Relaxed structures: Pmn21 Cu2MgSiSe4(010) on C2/c BiVO4(11-1)

2 cells of Cu2MgSiSe4(010) on 3 of BiVO4(11-1), with [10-1] along [3-12]; the film is strained by −2.7% and −3.0% in the plane and +3.0% along its normal. The learned potential PET-MAD placed the film on the substrate, for up to three pairs of terminations. DFT then relaxed up to 6 Å on each side of the interface, with the rest of the substrate held and the rest of the film rigid, and the same atoms of each slab alone.

The interface (24 Bi, 32 Cu, 16 Mg, 96 O, 64 Se, 16 Si and 24 V atoms), relaxed in r2SCAN+rVV10:
272
Lattice="7.6757 6.3216 0 -7.6774 6.3216 0 0 0 60.48" pbc="T T F"
O -4.268 4.453 7.408
O 0.85 4.453 7.408
O -1.71 10.774 7.408
Bi -2.593 6.333 7.628
Bi 2.524 6.333 7.628
Bi 7.642 6.333 7.628
O -0.629 2.168 7.811
O -3.189 8.49 7.811
O 1.929 8.49 7.811
O -5.845 7.436 8.265
O -0.727 7.436 8.265
O 4.391 7.436 8.265
V -0.108 3.641 8.477
V -2.668 9.962 8.477
V 2.45 9.962 8.477
O -1.535 4.681 8.763
O 3.582 4.681 8.763
O 1.023 11.002 8.763
O -3.68 6.241 9.478
O 1.437 6.241 9.478
O 6.555 6.241 9.478
V -5.091 7.29 9.765
V 0.026 7.29 9.765
V 5.144 7.29 9.765
O 0.704 3.413 10.021
O -1.855 9.735 10.021
O 3.262 9.734 10.021
O -1.863 2.368 10.535
O -4.423 8.69 10.535
O 0.695 8.689 10.535
O -6.276 6.695 10.797
O -1.158 6.695 10.797
O 3.959 6.695 10.797
Bi -2.598 4.568 10.867
Bi 2.519 4.568 10.867
Bi -0.04 10.89 10.867
Bi -0.018 2.014 12.1
Bi -2.578 8.335 12.1
Bi 2.539 8.335 12.1
O -3.87 6.221 12.237
O 1.248 6.221 12.237
O 6.366 6.221 12.237
O -0.72 4.277 12.451
O 4.397 4.277 12.451
O 1.838 10.598 12.451
O -3.279 3.327 12.871
O 1.839 3.327 12.871
O -0.721 9.649 12.871
V -5.115 5.631 13.249
V 0.003 5.631 13.249
V 5.121 5.631 13.249
O -6.386 6.762 13.528
O -1.268 6.762 13.528
O 3.85 6.762 13.528
O -1.285 1.874 14.13
O -3.845 8.196 14.13
O 1.273 8.196 14.13
V -2.556 3.005 14.409
V 2.562 3.005 14.409
V 0.002 9.327 14.409
O -4.392 5.309 14.787
O 0.726 5.309 14.787
O 5.844 5.309 14.787
O -1.833 4.359 15.207
O 3.285 4.359 15.207
O 0.725 10.681 15.207
O 1.291 2.45 15.434
O -1.269 8.772 15.434
O 3.849 8.772 15.434
Bi 0.003 0.347 15.584
Bi -2.557 6.668 15.584
Bi 2.561 6.668 15.584
Bi 0.002 4.034 16.748
Bi -2.558 10.355 16.748
Bi 2.56 10.355 16.748
O -1.286 1.93 16.899
O -3.845 8.252 16.899
O 1.272 8.252 16.899
O -5.84 6.343 17.125
O -0.722 6.343 17.125
O 4.396 6.343 17.125
O -3.281 5.393 17.545
O 1.837 5.393 17.545
O -0.723 11.714 17.545
V -5.116 7.697 17.923
V 0.001 7.697 17.923
V 5.119 7.697 17.923
O 1.29 2.506 18.202
O -1.27 8.828 18.202
O 3.848 8.828 18.202
O -1.287 3.94 18.804
O 3.831 3.94 18.804
O 1.271 10.261 18.804
V -2.558 5.071 19.083
V 2.56 5.071 19.083
V 0 11.393 19.083
O -4.393 7.375 19.462
O 0.724 7.375 19.462
O 5.842 7.375 19.462
O -6.977 6.448 19.817
O 3.241 6.452 19.845
O -1.876 6.446 19.851
O -3.802 4.472 20.119
O 1.314 4.494 20.105
O -1.274 10.832 20.098
Bi 0.033 2.386 20.245
Bi -2.537 8.736 20.215
Bi 2.583 8.757 20.195
O -1.35 4.032 21.539
Bi -5.055 6.149 21.474
Bi 0.061 6.136 21.468
Bi 5.138 6.156 21.455
O 1.177 10.367 21.501
O 3.732 4.007 21.593
O -0.689 8.369 21.727
O 1.874 2.039 21.772
O 4.4 8.381 21.767
O -0.702 0.951 22.203
O -3.302 7.286 22.393
V -2.59 3.448 22.536
O 1.799 7.291 22.451
V -0.028 9.767 22.518
V 2.544 3.409 22.624
O -1.394 10.845 22.821
O -3.968 4.516 22.913
O 1.206 4.542 22.899
O -6.134 6.041 23.558
O -1.038 6.036 23.553
O 4.042 6.067 23.626
V 0.123 0.779 23.756
V -2.415 7.095 23.887
O -1.846 3.185 24.014
V 2.618 7.05 23.962
O 0.749 9.615 24.016
O 3.333 3.259 24.126
O 0.706 2.284 24.285
O -1.806 8.583 24.388
O 3.142 8.529 24.588
Bi -0.011 4.321 24.711
Bi -5.149 4.364 24.734
Bi 5.175 4.384 24.718
O 6.823 6.406 24.876
O 1.675 6.257 25.163
O -3.285 6.366 25.157
Cu 0.983 6.73 26.922
Se -2.657 2.754 27.119
Cu -2.902 6.636 27.063
Se 0.9 9.101 27.19
Se 0.993 2.705 27.336
Se -2.761 9.019 27.38
Cu -6.575 6.816 28.031
Cu 4.754 6.943 27.983
Se -0.879 5.771 28.087
Se 6.742 5.731 28.202
Si -0.889 3.478 28.358
Si -0.888 9.758 28.422
Mg 2.977 9.589 28.618
Se -4.579 5.868 28.728
Se 2.758 6.031 28.738
Mg 2.951 3.488 28.76
Se -0.901 2.845 30.565
Mg -0.859 6.529 30.556
Mg 6.801 6.596 30.633
Se -0.851 9.086 30.603
Si -4.68 6.617 30.909
Si 2.937 6.647 30.942
Se 2.962 8.916 31.048
Se 2.968 2.564 31.09
Cu 0.956 3.533 31.891
Cu -2.728 3.554 31.913
Cu -2.696 9.862 31.889
Cu 0.971 9.876 31.911
Se -6.525 5.898 32.057
Se -2.858 5.903 32.068
Se 1.12 5.887 32.083
Se 4.78 5.888 32.061
Se -2.662 2.722 34.167
Se 0.938 2.723 34.172
Se -2.662 9.044 34.167
Se 0.938 9.045 34.172
Cu -6.571 6.682 34.36
Cu -2.873 6.693 34.354
Cu 1.106 6.682 34.36
Cu 4.803 6.693 34.354
Se -0.885 5.743 35.269
Se 6.792 5.743 35.269
Si -0.863 3.472 35.35
Si -0.864 9.794 35.35
Mg 2.981 3.401 35.548
Mg 2.98 9.723 35.548
Se -4.718 5.941 35.673
Se 2.958 5.941 35.673
Se -0.88 2.777 37.532
Se -0.881 9.098 37.532
Mg -0.852 6.558 37.663
Mg 6.825 6.558 37.663
Se 2.955 2.579 37.939
Si -4.699 6.63 37.857
Si 2.977 6.63 37.857
Se 2.955 8.9 37.939
Cu -2.732 3.524 38.849
Cu -2.732 9.845 38.849
Cu 0.966 3.527 38.853
Cu 0.965 9.849 38.853
Se -6.494 5.876 39.044
Se -2.898 5.886 39.036
Se 1.182 5.876 39.044
Se 4.779 5.886 39.036
Se -2.662 2.722 41.133
Se 0.938 2.723 41.138
Se -2.662 9.044 41.133
Se 0.938 9.045 41.138
Cu -6.571 6.682 41.325
Cu -2.873 6.693 41.319
Cu 1.106 6.682 41.325
Cu 4.803 6.693 41.319
Se -0.885 5.743 42.235
Se 6.792 5.743 42.235
Si -0.863 3.472 42.316
Si -0.864 9.794 42.316
Mg 2.981 3.401 42.514
Mg 2.98 9.723 42.514
Se -4.718 5.941 42.639
Se 2.958 5.941 42.639
Se -0.88 2.777 44.498
Se -0.881 9.098 44.498
Mg -0.852 6.558 44.629
Mg 6.825 6.558 44.629
Si -4.699 6.63 44.823
Si 2.977 6.63 44.823
Se 2.955 2.579 44.905
Se 2.955 8.9 44.905
Cu -2.732 3.524 45.814
Cu 0.966 3.527 45.819
Cu -2.732 9.845 45.814
Cu 0.965 9.849 45.819
Se -6.494 5.876 46.009
Se -2.898 5.886 46.002
Se 1.182 5.876 46.009
Se 4.779 5.886 46.002
Se -2.662 2.722 48.098
Se 0.938 2.723 48.103
Se -2.662 9.044 48.098
Se 0.938 9.045 48.103
Cu -6.571 6.682 48.291
Cu -2.873 6.693 48.285
Cu 1.106 6.682 48.291
Cu 4.803 6.693 48.285
Si -0.864 3.489 49.231
Se -0.882 5.755 49.177
Se 6.794 5.755 49.177
Si -0.865 9.811 49.231
Mg 2.979 3.417 49.529
Mg 2.978 9.739 49.529
Se -4.716 5.981 49.643
Se 2.96 5.981 49.643
Se -0.867 2.736 51.381
Se -0.868 9.057 51.381
Mg -0.861 6.447 51.62
Mg 6.815 6.447 51.62
Si -4.706 6.667 51.857
Si 2.971 6.667 51.857
Se 2.969 2.641 51.978
Se 2.969 8.963 51.978
Cu -2.721 3.896 52.148
Cu -2.722 10.217 52.148
Cu 0.983 3.898 52.158
Cu 0.982 10.22 52.158
Se -6.498 5.997 53.087
Se -2.908 5.995 53.078
Se 1.179 5.997 53.087
Se 4.768 5.995 53.078

The strained slab of Pmn21 Cu2MgSiSe4(010) alone (32 Cu, 16 Mg, 64 Se and 16 Si atoms), relaxed in r2SCAN+rVV10:
128
Lattice="7.6757 6.3216 0 -7.6774 6.3216 0 0 0 40.32" pbc="T T F"
Se -2.69 2.82 7.165
Se 0.944 2.821 7.164
Se -2.691 9.142 7.165
Se 0.943 9.143 7.165
Cu -6.57 7.029 8.084
Cu -2.862 7.028 8.083
Cu 1.106 7.029 8.084
Cu 4.814 7.028 8.084
Se -0.877 5.791 8.21
Se 6.8 5.791 8.212
Si -0.873 3.489 8.359
Si -0.874 9.811 8.36
Mg 2.965 3.278 8.651
Mg 2.965 9.6 8.651
Se -4.716 5.889 8.904
Se 2.96 5.889 8.904
Se -0.872 2.822 10.572
Se -0.873 9.143 10.572
Mg -0.877 6.573 10.668
Mg 6.8 6.574 10.669
Se 2.965 2.598 11.099
Si -4.716 6.647 11.066
Si 2.961 6.647 11.066
Se 2.964 8.92 11.099
Cu -2.693 3.544 11.944
Cu 0.948 3.544 11.948
Cu -2.693 9.866 11.944
Cu 0.947 9.866 11.948
Se -6.56 5.9 12.165
Se -2.871 5.899 12.164
Se 1.116 5.9 12.165
Se 4.805 5.899 12.164
Se -2.664 2.752 14.238
Se 0.936 2.753 14.243
Se -2.665 9.074 14.238
Se 0.935 9.075 14.243
Cu -6.573 6.712 14.43
Cu -2.875 6.723 14.424
Cu 1.103 6.712 14.43
Cu 4.801 6.723 14.424
Se -0.887 5.773 15.34
Se 6.79 5.773 15.34
Si -0.866 3.502 15.421
Si -0.867 9.824 15.421
Mg 2.979 3.431 15.619
Mg 2.978 9.753 15.619
Se -4.721 5.971 15.744
Se 2.956 5.971 15.744
Se -0.882 2.807 17.603
Se -0.883 9.129 17.603
Mg -0.854 6.588 17.734
Mg 6.823 6.588 17.734
Si -4.701 6.66 17.928
Si 2.975 6.66 17.928
Se 2.953 2.609 18.01
Se 2.952 8.93 18.01
Cu -2.734 3.554 18.919
Cu 0.964 3.557 18.924
Cu -2.735 9.876 18.919
Cu 0.963 9.879 18.924
Se -6.497 5.906 19.114
Se -2.9 5.916 19.107
Se 1.18 5.906 19.114
Se 4.777 5.916 19.107
Se -2.664 2.752 21.203
Se 0.936 2.753 21.208
Se -2.665 9.074 21.203
Se 0.935 9.075 21.208
Cu -6.573 6.712 21.396
Cu -2.875 6.723 21.39
Cu 1.103 6.712 21.396
Cu 4.801 6.723 21.39
Se -0.887 5.773 22.305
Se 6.79 5.773 22.305
Si -0.866 3.502 22.386
Si -0.867 9.824 22.386
Mg 2.979 3.431 22.584
Mg 2.978 9.753 22.584
Se -4.721 5.971 22.709
Se 2.956 5.971 22.709
Se -0.882 2.807 24.568
Se -0.883 9.129 24.568
Mg -0.854 6.588 24.699
Mg 6.823 6.588 24.699
Si -4.701 6.66 24.893
Si 2.975 6.66 24.893
Se 2.953 2.609 24.975
Se 2.952 8.93 24.975
Cu -2.734 3.554 25.885
Cu 0.964 3.557 25.889
Cu -2.735 9.876 25.885
Cu 0.963 9.879 25.889
Se -6.497 5.906 26.08
Se -2.9 5.916 26.072
Se 1.18 5.906 26.08
Se 4.777 5.916 26.072
Se -2.664 2.752 28.169
Se 0.936 2.753 28.174
Se -2.665 9.074 28.169
Se 0.935 9.075 28.174
Cu -6.573 6.712 28.361
Cu -2.875 6.723 28.355
Cu 1.103 6.712 28.361
Cu 4.801 6.723 28.355
Se -0.884 5.785 29.248
Se 6.792 5.785 29.248
Si -0.866 3.519 29.301
Si -0.867 9.841 29.301
Mg 2.977 3.447 29.599
Mg 2.976 9.769 29.599
Se -4.719 6.011 29.713
Se 2.958 6.011 29.713
Se -0.869 2.765 31.451
Se -0.87 9.087 31.451
Mg -0.863 6.477 31.691
Mg 6.813 6.477 31.691
Si -4.708 6.697 31.928
Si 2.969 6.697 31.928
Se 2.967 2.671 32.048
Se 2.966 8.993 32.048
Cu -2.723 3.926 32.219
Cu 0.981 3.928 32.228
Cu -2.724 10.247 32.219
Cu 0.98 10.25 32.228
Se -2.91 6.025 33.148
Se 4.766 6.025 33.148
Se -6.5 6.027 33.158
Se 1.177 6.027 33.158
